Relaxed structures from a DFT study of a Ga dangling bond (backed by three N) near the interface of Al2O3 on Al0.25Ga0.75N(0001)

They can include metastable forms and reference structures, such as a clean host or a free molecule. Learned potentials proposed many of the starting structures, and made any amorphous part.

A reaction's end (Al71Ga56H6N75O80), relaxed in r2SCAN:
288
Lattice="11.4785 0 0 -0.4415 11.47 0 -0.3357 -0.4538 23.5157" pbc="T T T"
N 3.49 0.889 0.019
N 5.575 3.179 0.041
N 8.719 2.399 0.148
N 2.527 4.003 0.121
N 10.944 4.796 0.113
N 7.84 5.496 0.068
N 0.798 10.092 0.064
N 0.352 1.685 0.196
N 4.707 6.291 0.208
N 6.917 8.593 0.187
N 6.532 0.165 0.315
N 1.73 7.083 0.277
N 10.036 7.845 0.327
N 3.944 9.327 0.259
N 9.111 10.923 0.331
Al 5.172 1.461 0.727
Ga 2.178 2.182 0.72
Ga 10.469 3.009 0.746
Ga 7.345 3.721 0.683
Ga 4.319 4.465 0.766
Ga 1.215 5.256 0.8
Ga 9.565 6.002 0.808
Ga 6.535 6.764 0.781
Al 3.481 7.574 0.846
Ga 2.562 10.626 0.758
Ga 10.953 11.342 0.805
Al 8.279 0.722 0.878
Ga 0.35 8.355 0.851
Ga 8.663 9.094 0.899
Al 5.661 9.838 0.859
N 5.164 1.399 2.672
N 2.144 2.176 2.696
N 10.507 2.977 2.702
N 7.391 3.733 2.686
N 4.307 4.497 2.726
N 6.514 6.806 2.736
N 3.389 7.566 2.732
N 5.654 9.901 2.747
N 2.544 10.676 2.72
N 10.941 11.379 2.749
N 8.233 0.691 2.758
N 1.231 5.311 2.755
N 9.605 6.022 2.763
N 0.386 8.314 2.793
N 8.718 9.1 2.816
Al 6.495 0.193 3.338
Al 3.434 0.94 3.33
Ga 0.358 1.706 3.35
Ga 5.63 3.202 3.313
Ga 2.539 3.983 3.339
Ga 4.744 6.29 3.349
Ga 3.861 9.371 3.341
Ga 8.727 2.483 3.35
Ga 10.942 4.755 3.374
Ga 7.825 5.511 3.352
Al 1.674 7.052 3.371
Ga 10.061 7.815 3.379
Ga 6.945 8.587 3.401
Ga 0.8 10.124 3.394
Ga 9.156 10.901 3.39
N 6.514 0.193 5.242
N 3.396 0.909 5.247
N 0.304 1.734 5.31
N 8.775 2.49 5.313
N 5.635 3.229 5.271
N 2.535 3.988 5.293
N 10.92 4.72 5.335
N 7.804 5.561 5.306
N 4.787 6.328 5.306
N 1.658 7.048 5.269
N 10.027 7.854 5.331
N 3.831 9.399 5.293
N 0.818 10.14 5.343
N 9.164 10.854 5.347
N 6.985 8.576 5.353
Ga 8.278 0.697 5.925
Ga 5.164 1.447 5.891
Ga 2.09 2.204 5.94
Al 10.499 2.973 5.94
Ga 7.403 3.752 5.904
Ga 4.31 4.521 5.885
Ga 1.215 5.268 5.944
Ga 9.6 6.041 5.913
Al 6.522 6.822 5.901
Ga 3.421 7.593 5.911
Ga 0.341 8.338 5.931
Al 8.728 9.101 5.928
Ga 5.624 9.878 5.902
Al 2.546 10.646 5.918
Ga 11.382 -0.068 5.959
N 5.146 1.47 7.841
N 4.26 4.515 7.827
N 6.525 6.832 7.788
N 8.75 9.122 7.83
N 5.577 9.887 7.849
N 2.567 10.626 7.818
N -0.065 -0.035 7.925
N 8.278 0.733 7.898
N 2.047 2.243 7.919
N 10.495 2.926 7.851
N 7.424 3.731 7.854
N 1.246 5.244 7.919
N 9.615 6.036 7.855
N 3.426 7.641 7.865
N 0.345 8.33 7.879
Al 8.74 2.5 8.438
Ga 5.62 3.258 8.436
Ga 4.752 6.317 8.409
Ga 6.957 8.637 8.436
Ga 6.473 0.205 8.466
Ga 3.385 0.942 8.51
Al 0.322 1.71 8.543
Al 2.563 3.985 8.472
Ga 10.903 4.743 8.499
Ga 7.834 5.553 8.453
Ga 1.674 7.068 8.505
Ga 10.057 7.814 8.505
Al 3.851 9.394 8.466
Ga 0.812 10.108 8.521
Ga 9.191 10.902 8.501
N 8.757 2.543 10.323
N 4.764 6.3 10.33
N 6.435 0.219 10.429
N 5.59 3.297 10.372
N 2.638 3.994 10.379
N 7.812 5.585 10.392
N 6.937 8.726 10.37
N 3.859 9.433 10.364
N 3.36 0.911 10.481
N 0.287 1.7 10.497
N 10.871 4.724 10.467
N 1.692 7.046 10.481
N 10.062 7.797 10.453
N 0.864 10.056 10.479
N 9.197 10.928 10.488
Ga 8.241 0.762 10.864
Ga 7.377 3.789 10.938
Ga 1.228 5.217 10.892
Ga 5.114 1.543 11.036
Al 4.358 4.585 10.979
Ga 6.5 6.891 10.954
Ga 3.493 7.618 10.972
Ga 8.741 9.125 11.013
Al 5.593 9.925 10.986
Ga 2.073 2.249 11.075
Al 10.442 2.967 11.059
Al 2.562 10.617 11.113
Ga -0.028 -0.178 11.169
Ga 9.539 6.037 11.162
Ga 0.344 8.276 11.156
O 7.992 1.183 12.661
O 4.656 4.786 12.74
O 1.16 4.98 12.716
O 6.609 7.364 12.72
O 5.381 9.938 12.736
O 7.269 3.634 12.774
O 3.879 7.522 12.775
O 9.066 8.997 12.84
O 4.727 2.039 12.853
O 10.36 3.014 12.864
O 2.633 10.788 12.908
O 1.849 2.418 12.992
O 9.025 6.148 12.986
O 0.23 7.843 13.044
O -0.116 10.597 12.958
H 10.472 0.256 13.239
H 8.106 0.399 13.207
H 10.041 0.867 13.212
Al 5.657 3.439 13.619
Al 8.167 7.66 13.56
Al 8.599 2.756 13.731
Al 0.461 3.569 13.675
Al 5.34 8.306 13.699
Al 3.97 6.07 13.792
Al 0.83 6.351 13.785
Al 4.198 10.754 13.842
Al 3.304 2.172 13.989
Al 10.6 9.14 13.982
Al 1.182 11.112 14.205
O -0.365 5.31 14.587
O 2.4 6.183 14.653
O 4.136 3.544 14.845
Al 9.327 5.664 14.752
O 6.982 8.561 14.763
O 5.557 0.4 14.859
O 8.698 1.323 14.934
O 5.106 6.781 14.908
O 4.26 9.314 14.867
O 3.111 0.682 15
O 8.996 3.927 14.997
O 9.638 7.589 14.981
O 0.478 0.749 15.098
O 6.68 2.891 15.052
O 0.771 9.607 15.137
O 9.476 10.185 15.142
Al 10.198 0.434 15.353
O 0.855 3.325 15.403
Al 7.022 1.099 15.535
O 7.53 5.845 15.502
Al 8.002 9.535 15.886
Al 6.52 7.221 16.008
Al 7.518 4.122 16.149
Al -0.116 4.723 16.332
Al 4.501 0.748 16.376
Al 2.355 6.35 16.424
O 7.207 10.95 16.486
Al 0.602 1.905 16.58
Al 4.345 3.864 16.582
Al 4.046 9.028 16.557
O 9.748 5.661 16.808
O 2.535 8.093 16.75
Al 1.004 9.094 16.794
O 10.417 1.193 16.904
O 0.73 6.145 16.856
Al 9.67 7.446 16.9
O 8.004 8.13 16.981
O 6.13 1.346 17.103
O 3.802 2.271 17.128
O 5.937 4.412 17.207
O 5.323 7.941 17.222
O 3.263 5.112 17.29
O 10.816 8.767 17.306
O 3.951 10.652 17.315
O -0.192 3.398 17.558
O 8.499 3.676 17.647
Al 7.146 0.283 17.986
O 1.551 1.325 18.037
Al 9.628 2.364 17.955
O 1.576 9.798 18.38
Al 9.08 5.225 18.546
O 8.488 1.105 18.665
Al 3.255 2.222 18.813
O 9.732 7.098 18.856
Al 5.072 7.571 18.942
Al 5.892 4.532 19.029
Al 10.278 9.196 18.978
Al 1.528 -0.097 19.127
O 5.894 10.696 19.136
O 2.105 3.592 19.221
Al 2.928 5.215 19.245
O 8.682 10.008 19.202
Al 4.083 10.555 19.236
O -0.624 10.907 19.208
Al 0.279 3.357 19.347
O 4.654 5.907 19.295
O 3.746 8.715 19.279
O 1.683 6.551 19.353
O 3.415 0.518 19.494
O 10.557 2.061 19.506
O 4.786 3.186 19.523
O 10.64 4.831 19.501
Al 1.947 8.351 19.536
Al 9.855 0.385 19.564
O 7.527 5.105 19.562
Al -0.185 6.563 19.695
Al 7.113 9.585 19.727
O 6.498 7.993 19.808
O 0.118 8.416 19.959
O 1.588 -0.352 21.034
O 6.704 1.982 21.217
O 0.543 3.523 21.228
O 3.04 5.04 21.176
O 3.981 10.517 21.21
O 9.287 0.516 21.291
O 3.402 2.204 21.433
Al 5.22 2.849 21.407
O 5.788 4.671 21.426
O 2.043 8.573 21.355
O 8.924 3.759 21.472
Al 7.583 5.038 21.505
O 10.813 6.281 21.46
O 7.237 9.66 21.498
Al 3.188 0.374 21.555
O 8.015 6.831 21.603
O 4.82 7.548 21.602
O 10.017 9.189 21.623
Al 0.468 9.51 21.631
Al 10.583 4.458 21.71
Al 8.326 2.028 21.763
Al 2.236 3.556 21.754
Al 6.62 7.981 21.757
Al 4.465 5.805 21.857
Al 3.666 8.909 21.91
Al 9.623 7.452 22.015
Al 8.743 10.388 22.028
H 0.01 1.209 22.689
H 6.223 -0.306 22.805
H 1.36 6.653 22.772

A reaction's end (Al71Ga56H6N75O80), relaxed in r2SCAN:
288
Lattice="11.4785 0 0 -0.4415 11.47 0 -0.3357 -0.4538 23.5157" pbc="T T T"
N 3.488 0.889 0.016
N 5.575 3.181 0.036
N 2.526 4.001 0.122
N 10.945 4.796 0.117
N 7.841 5.497 0.065
N 0.795 10.093 0.06
N 0.35 1.684 0.194
N 8.719 2.4 0.15
N 4.708 6.292 0.2
N 6.918 8.595 0.185
N 6.531 0.166 0.314
N 1.731 7.082 0.275
N 10.037 7.846 0.326
N 3.946 9.331 0.255
N 9.109 10.923 0.328
Al 5.17 1.461 0.726
Ga 2.175 2.18 0.723
Ga 7.346 3.722 0.687
Ga 10.47 3.007 0.75
Ga 4.318 4.467 0.766
Ga 1.216 5.255 0.805
Ga 9.567 6.002 0.811
Ga 6.535 6.765 0.779
Al 3.482 7.574 0.842
Ga 2.56 10.625 0.757
Ga 10.95 11.341 0.805
Al 8.277 0.721 0.879
Ga 0.351 8.354 0.85
Ga 8.663 9.094 0.899
Al 5.662 9.838 0.86
N 5.162 1.394 2.669
N 2.142 2.169 2.696
N 10.505 2.97 2.703
N 7.389 3.726 2.684
N 4.306 4.49 2.723
N 6.514 6.797 2.733
N 3.388 7.558 2.728
N 5.652 9.892 2.745
N 2.541 10.669 2.716
N 10.938 11.372 2.747
N 8.23 0.683 2.757
N 1.23 5.304 2.756
N 9.603 6.013 2.763
N 0.386 8.307 2.79
N 8.716 9.091 2.814
Al 6.492 0.184 3.337
Al 3.432 0.932 3.33
Ga 5.63 3.195 3.317
Ga 2.539 3.975 3.34
Ga 4.743 6.283 3.349
Ga 3.858 9.363 3.341
Ga 0.355 1.698 3.353
Ga 8.725 2.475 3.352
Ga 10.941 4.745 3.38
Ga 7.823 5.5 3.357
Al 1.674 7.045 3.372
Ga 10.061 7.806 3.379
Ga 6.943 8.577 3.401
Ga 0.798 10.116 3.393
Ga 9.153 10.892 3.39
N 6.508 0.176 5.236
N 3.391 0.895 5.243
N 0.3 1.722 5.311
N 8.773 2.474 5.309
N 5.637 3.215 5.274
N 2.535 3.975 5.292
N 10.918 4.703 5.339
N 7.802 5.539 5.311
N 4.785 6.313 5.306
N 1.655 7.034 5.268
N 10.025 7.835 5.328
N 3.826 9.384 5.29
N 0.814 10.126 5.339
N 9.159 10.836 5.341
N 6.979 8.556 5.35
Ga 8.273 0.679 5.92
Ga 5.16 1.431 5.889
Ga 2.087 2.19 5.939
Al 10.491 2.956 5.948
Ga 7.407 3.729 5.919
Ga 4.311 4.504 5.887
Ga 1.214 5.254 5.946
Ga 9.596 6.024 5.918
Al 6.521 6.8 5.906
Ga 3.419 7.579 5.911
Ga 0.337 8.325 5.931
Al 8.725 9.081 5.923
Ga 5.62 9.861 5.902
Al 2.541 10.631 5.917
Ga 11.376 -0.083 5.958
N 5.138 1.451 7.835
N 4.263 4.492 7.828
N 6.527 6.796 7.793
N 8.743 9.089 7.817
N 5.569 9.86 7.846
N 2.56 10.607 7.815
N -0.075 -0.052 7.916
N 8.266 0.703 7.878
N 2.046 2.229 7.913
N 10.481 2.903 7.861
N 7.433 3.692 7.876
N 1.245 5.226 7.92
N 9.61 6.01 7.861
N 3.423 7.619 7.863
N 0.339 8.314 7.878
Ga 5.62 3.231 8.438
Ga 4.749 6.296 8.409
Ga 6.952 8.609 8.426
Ga 6.47 0.184 8.465
Ga 3.38 0.922 8.505
Al 0.32 1.691 8.537
Al 8.737 2.437 8.477
Al 2.564 3.969 8.472
Ga 10.902 4.719 8.5
Ga 7.835 5.516 8.47
Ga 1.669 7.054 8.503
Ga 10.052 7.791 8.503
Al 3.841 9.373 8.467
Ga 0.8 10.096 8.523
Ga 9.172 10.878 8.491
N 4.762 6.275 10.33
N 6.39 0.185 10.401
N 8.761 2.44 10.377
N 5.598 3.264 10.379
N 2.648 3.985 10.382
N 7.814 5.524 10.423
N 6.927 8.681 10.361
N 3.837 9.405 10.368
N 9.172 10.872 10.431
N 3.344 0.893 10.478
N 0.298 1.693 10.475
N 10.877 4.699 10.468
N 1.685 7.037 10.476
N 10.062 7.757 10.455
N 0.847 10.052 10.479
Ga 7.398 3.706 10.932
Ga 1.232 5.209 10.884
Ga 8.192 0.658 11.044
Ga 5.097 1.509 11.023
Al 4.377 4.559 10.98
Ga 6.5 6.852 10.951
Ga 3.487 7.589 10.976
Ga 8.736 9.092 10.98
Al 5.581 9.892 10.962
Ga 2.067 2.239 11.055
Al 10.453 2.935 11.055
Al 2.544 10.604 11.12
Ga -0.08 -0.182 11.163
Ga 9.546 6.003 11.174
Ga 0.339 8.273 11.152
H 7.849 0.558 12.557
O 10.18 0.759 12.737
O 4.753 4.765 12.738
O 1.231 5.028 12.722
O 6.618 7.325 12.719
O 5.379 9.867 12.712
O 7.343 3.364 12.773
O 3.876 7.456 12.782
O 9.079 8.994 12.82
O 4.713 2.033 12.854
O 10.413 3.185 12.867
O 2.661 10.804 12.924
H 9.768 -0.093 12.963
O 1.839 2.443 12.98
O 9.028 6.129 13.015
O -0.043 10.515 12.966
O 0.246 7.841 13.053
H 10.97 0.84 13.318
Al 8.172 7.66 13.542
Al 5.679 3.393 13.622
Al 8.797 2.877 13.746
Al 0.523 3.644 13.675
Al 5.337 8.254 13.685
Al 3.992 6.006 13.812
Al 0.876 6.381 13.798
Al 4.236 10.699 13.803
Al 3.285 2.184 13.987
Al 10.63 9.138 13.968
Al 1.18 11.111 14.215
O -0.33 5.352 14.605
O 8.642 1.34 14.701
O 2.425 6.177 14.687
O 6.98 8.551 14.749
O 5.503 0.409 14.824
O 4.102 3.579 14.833
Al 9.356 5.713 14.799
O 5.121 6.753 14.915
O 4.275 9.288 14.861
O 3.014 0.746 15.044
O 0.341 0.791 14.971
O 9.645 7.618 14.991
O 6.622 2.949 15.117
O 9.024 3.966 15.067
O 9.465 10.201 15.087
O 0.787 9.644 15.19
Al 10.076 0.444 15.363
Al 6.994 1.129 15.447
O 0.867 3.346 15.402
O 7.547 5.866 15.532
Al 8.001 9.542 15.84
Al 6.519 7.231 16.011
Al 7.498 4.155 16.185
Al -0.102 4.744 16.347
Al 4.465 0.757 16.361
O 7.287 11.024 16.409
Al 0.564 1.918 16.534
Al 2.367 6.353 16.451
Al 4.36 3.877 16.578
Al 4.041 9.028 16.551
O 9.764 5.703 16.82
O 2.535 8.097 16.767
Al 1.01 9.106 16.828
O 10.341 1.257 16.851
O 0.749 6.145 16.903
Al 9.663 7.485 16.917
O 8 8.176 16.979
O 6.125 1.326 17.05
O 3.82 2.29 17.138
O 5.934 4.449 17.238
O 5.322 7.949 17.222
O 3.277 5.116 17.311
O 10.814 8.791 17.324
O 3.934 10.656 17.292
O -0.202 3.406 17.552
O 8.493 3.714 17.67
Al 7.162 0.295 17.936
O 1.512 1.293 17.954
Al 9.615 2.401 17.975
O 1.583 9.805 18.402
Al 9.081 5.26 18.56
O 8.48 1.123 18.66
Al 3.3 2.249 18.826
O 9.725 7.125 18.873
Al 5.072 7.584 18.946
Al 10.27 9.207 19.001
Al 1.52 -0.076 19.105
Al 5.894 4.557 19.06
O 5.893 10.705 19.083
O 2.108 3.582 19.212
O 8.673 10.03 19.203
Al 4.075 10.57 19.215
O -0.633 10.921 19.204
Al 0.28 3.369 19.34
Al 2.929 5.217 19.252
O 4.65 5.924 19.319
O 3.751 8.729 19.278
O 1.691 6.56 19.374
O 3.4 0.537 19.468
O 10.56 2.068 19.499
O 4.797 3.197 19.535
O 10.646 4.848 19.489
Al 1.955 8.361 19.549
Al 9.844 0.396 19.566
O 7.532 5.132 19.578
Al -0.178 6.574 19.7
Al 7.101 9.607 19.722
O 6.502 8.009 19.804
O 0.123 8.425 19.966
O 1.584 -0.337 21.025
O 6.707 1.988 21.219
O 0.544 3.534 21.221
O 3.042 5.035 21.176
O 3.981 10.536 21.192
O 9.286 0.527 21.292
O 3.403 2.207 21.428
Al 5.225 2.853 21.428
O 5.793 4.678 21.422
O 2.049 8.591 21.36
O 8.929 3.765 21.471
Al 7.588 5.049 21.516
O 10.812 6.284 21.461
O 7.222 9.68 21.494
Al 3.18 0.381 21.555
O 8.015 6.844 21.606
O 4.822 7.561 21.599
O 10.008 9.197 21.611
Al 0.47 9.523 21.63
Al 10.586 4.463 21.72
Al 8.326 2.036 21.77
Al 2.235 3.555 21.759
Al 4.466 5.814 21.848
Al 6.621 7.993 21.756
Al 3.673 8.927 21.907
Al 9.624 7.459 22.015
Al 8.736 10.396 22.026
H 0.009 1.207 22.688
H 6.224 -0.305 22.803
H 1.359 6.649 22.769

A reaction's end (Al71Ga56H6N75O80), relaxed in r2SCAN:
288
Lattice="11.4785 0 0 -0.4415 11.47 0 -0.3357 -0.4538 23.5157" pbc="T T T"
N 3.49 0.89 0.017
N 5.576 3.182 0.04
N 2.527 4.003 0.124
N 10.947 4.799 0.113
N 7.842 5.499 0.068
N 0.799 10.096 0.063
N 0.354 1.687 0.198
N 8.721 2.401 0.152
N 4.709 6.294 0.205
N 6.918 8.596 0.187
N 6.534 0.167 0.316
N 1.733 7.086 0.276
N 10.039 7.848 0.324
N 3.944 9.332 0.255
N 9.112 10.924 0.333
Al 5.173 1.462 0.728
Ga 2.18 2.183 0.726
Ga 10.473 3.011 0.749
Ga 7.347 3.724 0.689
Ga 4.321 4.468 0.768
Ga 1.218 5.259 0.803
Ga 9.569 6.005 0.809
Ga 6.537 6.766 0.782
Al 3.484 7.577 0.847
Ga 2.563 10.628 0.762
Ga 10.954 11.344 0.808
Al 8.281 0.723 0.882
Ga 0.352 8.358 0.852
Ga 8.665 9.094 0.902
Al 5.663 9.841 0.861
N 5.169 1.399 2.671
N 2.152 2.175 2.7
N 10.514 2.977 2.703
N 7.395 3.733 2.688
N 4.313 4.497 2.726
N 6.52 6.808 2.737
N 3.395 7.568 2.734
N 5.658 9.901 2.747
N 2.55 10.676 2.723
N 8.237 0.69 2.76
N 1.238 5.312 2.755
N 9.61 6.022 2.762
N 0.391 8.314 2.793
N 8.722 9.098 2.818
N 10.946 11.378 2.75
Al 6.5 0.192 3.342
Al 3.443 0.94 3.339
Ga 5.634 3.199 3.319
Ga 2.546 3.983 3.342
Ga 0.364 1.705 3.352
Ga 8.733 2.482 3.353
Ga 10.948 4.755 3.375
Ga 7.829 5.512 3.355
Ga 4.75 6.291 3.352
Al 1.681 7.053 3.374
Ga 10.066 7.815 3.384
Ga 6.949 8.589 3.409
Ga 3.869 9.373 3.351
Ga 0.807 10.123 3.397
Ga 9.161 10.899 3.394
N 6.522 0.19 5.242
N 3.409 0.906 5.257
N 0.317 1.73 5.309
N 8.785 2.487 5.312
N 5.642 3.221 5.276
N 2.544 3.985 5.294
N 10.93 4.718 5.333
N 7.811 5.559 5.306
N 4.797 6.325 5.309
N 1.667 7.047 5.271
N 10.035 7.851 5.336
N 3.844 9.4 5.303
N 0.828 10.138 5.343
N 9.173 10.849 5.348
N 6.989 8.577 5.362
Ga 8.285 0.691 5.927
Ga 5.18 1.438 5.911
Ga 2.101 2.2 5.945
Al 10.511 2.97 5.938
Ga 7.412 3.748 5.904
Ga 4.32 4.516 5.888
Ga 1.225 5.266 5.946
Ga 9.607 6.035 5.915
Al 6.531 6.819 5.909
Ga 3.432 7.593 5.914
Ga 0.35 8.338 5.934
Al 8.735 9.098 5.937
Ga 5.636 9.885 5.926
Al 2.553 10.644 5.928
Ga 11.39 -0.071 5.962
N 10.515 2.921 7.842
N 7.434 3.723 7.849
N 4.274 4.508 7.829
N 6.537 6.826 7.797
N 8.757 9.114 7.838
N 2.571 10.621 7.828
N -0.054 -0.039 7.922
N 8.293 0.724 7.887
N 5.171 1.453 7.866
N 2.066 2.237 7.924
N 1.261 5.24 7.919
N 9.623 6.023 7.857
N 3.44 7.64 7.864
N 0.355 8.33 7.883
N 5.593 9.903 7.879
Al 8.755 2.483 8.434
Ga 5.633 3.25 8.438
Ga 4.761 6.313 8.411
Ga 6.961 8.634 8.448
Ga 6.521 0.217 8.537
Ga 3.404 0.933 8.52
Al 0.336 1.702 8.54
Al 2.578 3.981 8.475
Ga 10.918 4.733 8.498
Ga 7.843 5.537 8.462
Ga 1.688 7.067 8.501
Ga 10.068 7.801 8.495
Al 3.862 9.393 8.475
Ga 0.814 10.109 8.538
Ga 9.198 10.907 8.508
N 8.789 2.534 10.285
N 4.768 6.294 10.329
N 5.606 3.286 10.374
N 2.658 3.99 10.384
N 7.815 5.557 10.41
N 10.079 7.761 10.445
N 6.94 8.712 10.388
N 3.86 9.429 10.365
N 6.501 0.242 10.528
N 3.379 0.9 10.494
N 0.308 1.691 10.492
N 10.899 4.719 10.468
N 1.702 7.047 10.472
N 0.856 10.058 10.507
N 9.222 10.89 10.466
Ga 7.412 3.729 10.91
Ga 1.251 5.22 10.888
Ga 5.13 1.536 11.048
Al 10.466 2.953 11.035
Al 4.386 4.576 10.978
Ga 6.501 6.872 10.955
Ga 3.5 7.61 10.985
Ga 8.763 9.088 10.958
Al 5.604 9.926 11.029
Ga 8.335 0.717 11.105
Ga 2.089 2.243 11.069
Ga 0.353 8.267 11.14
Al 2.56 10.607 11.122
Ga -0.051 -0.173 11.191
Ga 9.55 6.007 11.16
H 8.915 1.427 12.425
O 4.742 4.753 12.736
O 1.235 5.029 12.724
O 6.571 7.322 12.73
O 5.166 9.809 12.721
O 7.328 3.389 12.754
O 3.817 7.41 12.795
O 9.061 8.894 12.819
O 4.742 2.023 12.875
O 10.486 3.079 12.856
O 2.545 10.792 12.926
O 7.5 10.891 12.908
O 1.884 2.442 12.991
O 9.012 6.084 12.997
O 0.238 7.878 13.047
H 8.135 10.135 13.024
O -0.281 10.71 13
H 8.27 0.105 13.525
Al 8.816 2.796 13.649
Al 5.697 3.401 13.618
Al 8.127 7.579 13.573
Al 0.555 3.61 13.673
Al 5.257 8.24 13.704
Al 3.955 5.964 13.827
Al 0.857 6.39 13.79
Al 4.12 10.698 13.863
Al 3.319 2.178 14
Al 10.582 9.147 13.974
Al 1.114 11.153 14.184
O -0.337 5.34 14.593
O 8.665 1.252 14.654
O 2.388 6.167 14.706
O 5.522 0.363 14.841
O 4.109 3.597 14.835
Al 9.35 5.655 14.774
O 6.947 8.528 14.76
O 5.083 6.729 14.924
O 4.2 9.267 14.899
O 3.079 0.701 15.014
O 9.013 3.899 15.001
O 9.622 7.579 14.98
O 0.419 0.791 15.07
O 6.628 2.895 15.108
O 0.731 9.642 15.129
O 9.436 10.172 15.106
Al 10.162 0.418 15.306
O 0.879 3.349 15.411
Al 6.998 1.091 15.471
O 7.529 5.833 15.473
Al 7.966 9.518 15.864
Al 6.493 7.194 16.007
Al 7.505 4.119 16.147
Al -0.108 4.727 16.336
Al 4.484 0.744 16.371
O 7.252 10.995 16.436
Al 2.333 6.347 16.467
Al 0.556 1.924 16.558
Al 4.349 3.881 16.582
Al 4.014 9.014 16.592
O 10.31 1.259 16.812
O 9.736 5.66 16.788
O 2.49 8.095 16.773
Al 0.979 9.122 16.787
O 0.716 6.13 16.925
Al 9.652 7.449 16.898
O 7.981 8.128 16.977
O 6.126 1.325 17.07
O 3.812 2.282 17.125
O 5.934 4.446 17.218
O 5.303 7.925 17.228
O 3.264 5.116 17.316
O 10.792 8.78 17.294
O 3.936 10.654 17.316
O -0.213 3.395 17.551
O 8.479 3.689 17.648
Al 7.151 0.283 17.957
O 1.512 1.319 17.992
Al 9.603 2.38 17.962
O 1.558 9.814 18.373
Al 9.074 5.235 18.546
O 8.474 1.109 18.668
Al 3.272 2.24 18.811
O 9.723 7.09 18.839
Al 5.891 4.545 19.042
Al 5.064 7.574 18.954
Al 10.27 9.208 18.97
Al 1.514 -0.079 19.11
O 5.891 10.698 19.108
O 2.101 3.585 19.217
O 8.671 10.013 19.197
Al 4.075 10.569 19.229
O -0.64 10.92 19.189
Al 0.274 3.356 19.339
Al 2.926 5.214 19.257
O 4.65 5.913 19.32
O 3.737 8.726 19.264
O 1.689 6.555 19.371
O 3.396 0.533 19.476
O 10.551 2.057 19.49
O 4.788 3.192 19.525
O 10.637 4.829 19.49
Al 1.937 8.361 19.525
Al 9.839 0.388 19.57
O 7.528 5.113 19.57
Al -0.185 6.561 19.679
Al 7.103 9.595 19.729
O 6.495 8.002 19.81
O 0.107 8.417 19.941
O 1.575 -0.338 21.024
O 6.703 1.984 21.219
O 0.539 3.521 21.222
O 3.038 5.034 21.181
O 3.972 10.528 21.195
O 9.284 0.52 21.294
O 2.036 8.59 21.345
O 3.402 2.206 21.432
Al 5.221 2.852 21.42
O 5.79 4.674 21.427
O 10.809 6.282 21.448
O 8.925 3.761 21.472
Al 7.585 5.043 21.512
O 7.231 9.67 21.498
Al 3.176 0.381 21.555
O 8.014 6.839 21.603
O 4.814 7.558 21.598
O 10.016 9.195 21.617
Al 0.465 9.521 21.63
Al 10.584 4.46 21.712
Al 8.323 2.033 21.77
Al 2.231 3.552 21.759
Al 6.618 7.988 21.76
Al 4.464 5.81 21.852
Al 3.659 8.92 21.907
Al 9.625 7.455 22.012
Al 8.741 10.391 22.033
H 0.015 1.21 22.691
H 6.227 -0.302 22.805
H 1.363 6.654 22.771
